Relaxed structures from a DFT study of one Mn atom on free-standing monolayer h-BN with a single B vacancy whose 3 rim atoms are replaced by O

They can include metastable forms and reference structures, such as a clean host or a free molecule. Learned potentials proposed many of the starting structures, and made any amorphous part.

A slab (B35MnN33O3, net moment 3 μB), relaxed in r2SCAN+rVV10:
72
Lattice="14.9964 0 0 -7.4982 12.9873 0 0 0 14" pbc="T T F"
B 5.021 0.011 5.311
B 7.519 0.013 5.298
B 10.017 0.012 5.281
N 2.48 1.432 5.314
N 12.558 1.432 5.302
N 5.008 1.453 5.312
N 7.519 1.456 5.306
N 10.03 1.453 5.297
O 0.021 1.555 5.312
B -1.196 2.185 5.31
B 1.238 2.185 5.313
B 3.744 2.161 5.314
B 6.263 2.175 5.311
B 8.775 2.175 5.306
B 11.294 2.161 5.304
N -1.229 3.628 5.313
N 1.271 3.628 5.313
N 3.763 3.61 5.312
N 6.267 3.618 5.313
N 8.771 3.618 5.312
N 11.276 3.61 5.311
B -2.479 4.343 5.313
B 0.021 4.349 5.312
B 2.52 4.342 5.31
B 5.016 4.336 5.311
B 7.519 4.341 5.313
B 10.023 4.336 5.313
N -2.479 5.785 5.314
N 0.021 5.789 5.309
N 2.521 5.785 5.303
N 5.02 5.783 5.305
N 7.519 5.786 5.312
N 10.018 5.783 5.315
B -3.729 6.505 5.314
B -1.23 6.507 5.31
B 1.272 6.506 5.3
B 3.771 6.504 5.298
B 6.271 6.511 5.305
B 8.767 6.511 5.313
N -3.728 7.947 5.314
N -1.229 7.949 5.305
N 1.271 7.949 5.287
N 3.77 7.947 5.282
N 6.274 7.96 5.298
N 8.764 7.96 5.311
B -4.977 8.669 5.314
B -2.478 8.668 5.31
B 0.021 8.67 5.293
B 2.519 8.667 5.272
B 5.019 8.668 5.282
B 7.519 8.7 5.304
N -4.971 10.109 5.314
N -2.474 10.11 5.309
N 0.021 10.113 5.288
N 2.516 10.11 5.252
N 5.013 10.109 5.268
N 7.519 10.159 5.302
B -3.721 10.83 5.313
B -1.227 10.835 5.301
B 1.268 10.835 5.272
B 3.764 10.831 5.258
B -6.203 10.859 5.31
B 6.246 10.859 5.289
O -6.141 12.227 5.312
O 6.183 12.227 5.297
N -3.721 12.273 5.313
N -1.228 12.278 5.304
N 1.269 12.278 5.282
N 3.763 12.273 5.266
B -4.987 12.966 5.314
B 5.029 12.967 5.289
Mn 3.192 10.63 8.748

A slab (B35MnN33O3, net moment 3 μB), relaxed in r2SCAN+rVV10:
72
Lattice="14.9964 0 0 -7.4982 12.9873 0 0 0 14" pbc="T T F"
B 5 0 5.891
B 7.497 0.002 5.886
B 9.993 0 5.889
N 2.459 1.421 5.919
N 4.986 1.442 5.897
N 7.497 1.444 5.89
N 10.008 1.442 5.892
N 12.535 1.421 5.909
B -1.227 2.18 5.923
B 1.223 2.18 5.929
B 3.726 2.152 5.906
B 6.242 2.164 5.896
B 8.752 2.164 5.894
B 11.268 2.152 5.899
N -1.251 3.615 5.889
N 1.248 3.615 5.892
N 3.741 3.599 5.897
N 6.245 3.607 5.897
N 8.748 3.607 5.895
N 11.253 3.599 5.892
B -0.001 4.338 5.89
B 2.5 4.332 5.892
B 4.994 4.325 5.896
B 7.497 4.329 5.896
B 9.999 4.325 5.893
B 12.494 4.332 5.887
N -2.502 5.773 5.879
N -0.001 5.776 5.879
N 2.499 5.773 5.882
N 4.998 5.772 5.891
N 7.497 5.774 5.895
N 9.995 5.772 5.888
B -1.252 6.495 5.878
B 1.249 6.495 5.88
B 3.749 6.493 5.886
B 6.249 6.499 5.894
B 8.744 6.499 5.893
B 11.245 6.493 5.882
N -3.751 7.935 5.878
N -1.251 7.937 5.874
N 1.248 7.937 5.875
N 3.748 7.935 5.882
N 6.251 7.947 5.893
N 8.742 7.947 5.892
B -2.5 8.657 5.878
B -0.001 8.658 5.875
B 2.497 8.657 5.879
B 4.996 8.656 5.889
B 7.497 8.684 5.9
B 9.997 8.655 5.887
N -4.994 10.098 5.889
N -2.497 10.099 5.879
N -0.002 10.101 5.875
N 2.494 10.099 5.879
N 4.991 10.098 5.889
N 7.497 10.146 5.911
B -6.225 10.836 5.926
B -3.743 10.818 5.89
B -1.249 10.823 5.879
B 1.246 10.823 5.879
B 3.74 10.818 5.889
B 6.222 10.837 5.919
O 6.165 12.219 5.945
N -3.744 12.262 5.892
N -1.25 12.267 5.882
N 1.247 12.267 5.882
N 3.741 12.262 5.889
B -4.999 12.959 5.93
B 4.997 12.958 5.917
O -0.002 1.538 5.967
O -6.167 12.218 5.973
Mn 0.009 0.001 8.126

A slab (B35MnN33O3, net moment 1 μB), relaxed in r2SCAN+rVV10:
72
Lattice="14.9964 0 0 -7.4982 12.9873 0 0 0 14" pbc="T T F"
N 2.499 5.809 5.844
N 3.76 3.647 5.86
N 6.259 3.627 5.945
N 1.258 3.664 5.921
B 2.517 4.375 5.859
B 5.013 4.358 5.879
N 5.004 5.797 5.861
B 1.246 6.528 5.912
B 3.753 6.521 5.861
B 6.255 6.511 5.941
N 3.74 7.958 5.913
B 3.764 2.209 5.976
B 6.254 2.185 6.022
B 7.51 4.346 5.996
B 0.005 4.374 5.986
N -0.005 5.806 5.96
N 7.505 5.787 5.994
B -1.258 6.528 6.041
N 6.241 7.948 5.995
N 1.237 7.966 5.958
B -0.015 8.688 6.048
B 2.489 8.68 5.967
B 4.992 8.662 6.001
N 2.485 10.121 6.046
B 7.486 0.021 6.125
N 2.505 1.513 6.08
N 4.998 1.472 6.055
N 7.507 1.464 6.085
B 8.763 2.179 6.103
B 1.29 2.256 6.075
N -1.231 3.623 6.091
N 8.763 3.619 6.068
N 11.272 3.606 6.14
B -2.491 4.348 6.104
B 10.012 4.339 6.103
N -2.496 5.788 6.082
N 10.005 5.781 6.107
B -3.751 6.516 6.123
B 8.751 6.513 6.097
N -1.263 7.967 6.083
N -0.019 10.129 6.1
N 4.977 10.101 6.119
B 1.233 10.844 6.091
B 3.735 10.825 6.122
N 1.245 12.287 6.127
B 4.969 0.026 6.197
B 9.997 0.012 6.163
N 10.025 1.454 6.165
B -1.206 2.196 6.214
B 11.286 2.161 6.192
N 8.74 7.947 6.203
N -3.755 7.955 6.185
B -2.518 8.692 6.185
B 7.483 8.668 6.184
B -1.278 10.85 6.182
N -1.268 12.295 6.169
N 3.752 12.272 6.204
N 12.568 1.423 6.274
O 0.062 1.567 6.274
B -5.007 8.683 6.303
N -2.527 10.135 6.261
B 6.219 10.781 6.34
B 5.008 12.954 6.32
N 7.453 10.084 6.403
B -3.793 10.852 6.427
N -3.786 12.314 6.383
B 2.482 0.098 6.468
N -5.012 10.097 6.533
O 6.169 12.194 6.48
B 8.699 10.694 6.971
Mn -6.86 12.832 7.226
O -6.418 11.382 8.156

A slab (B35MnN33O3, net moment 1 μB), relaxed in r2SCAN+rVV10:
72
Lattice="14.9964 0 0 -7.4982 12.9873 0 0 0 14" pbc="T T F"
O -0.853 1.74 5.844
Mn 0.183 0.629 6.771
B 13.607 2.184 7.03
B 1.321 2.098 7.531
N -1.263 3.596 7.47
O 6.143 12.231 7.519
N 12.456 1.41 7.597
N 1.27 3.549 7.616
B -0.001 4.274 7.575
B -2.485 4.307 7.701
N 0.012 5.729 7.742
N 7.512 10.17 7.726
B 6.221 10.845 7.68
O -6.114 12.254 7.723
B 4.944 12.98 7.66
B 11.245 2.144 7.818
N 11.249 3.593 7.8
B 2.503 4.287 7.802
N 2.512 5.739 7.831
N -2.49 5.755 7.82
B -1.233 6.458 7.82
B 1.256 6.453 7.821
N 6.268 7.952 7.836
B 5.006 8.649 7.839
B 7.511 8.691 7.809
N 5.002 10.098 7.798
B -6.204 10.842 7.784
N 2.559 1.411 7.915
N 3.77 3.59 7.942
B 10.012 4.32 7.907
N 5.018 5.767 7.915
N 7.512 5.777 7.935
N 10.005 5.771 7.897
B -3.734 6.478 7.881
B 3.757 6.47 7.875
B 6.265 6.497 7.898
B 8.76 6.498 7.9
N -3.737 7.929 7.921
N -1.233 7.907 7.921
N 1.261 7.903 7.904
N 3.762 7.92 7.875
N 8.755 7.956 7.862
B 2.505 8.63 7.913
B -4.982 8.653 7.898
N -4.979 10.107 7.907
B 3.741 10.806 7.881
N 3.735 12.245 7.884
B -4.903 12.974 7.919
N 10 1.429 8.008
B 3.792 2.152 8.02
N 8.76 3.604 8.009
B 5.015 4.321 7.976
B 7.515 4.328 8.006
B -2.478 8.631 7.962
B 0.015 8.627 7.956
N -2.476 10.077 8.041
N 0.016 10.073 8.046
N 2.505 10.076 7.958
B -3.711 10.802 8.013
B 1.26 10.801 8.038
B 2.496 12.977 8.003
N 5.035 1.43 8.136
N 7.519 1.432 8.141
B 6.277 2.16 8.12
B 8.763 2.159 8.063
N 6.267 3.604 8.055
B -1.225 10.8 8.089
N -3.699 12.242 8.074
N 1.26 12.244 8.091
B -2.454 12.977 8.138
B 0.022 12.975 8.141
N -1.221 12.244 8.156
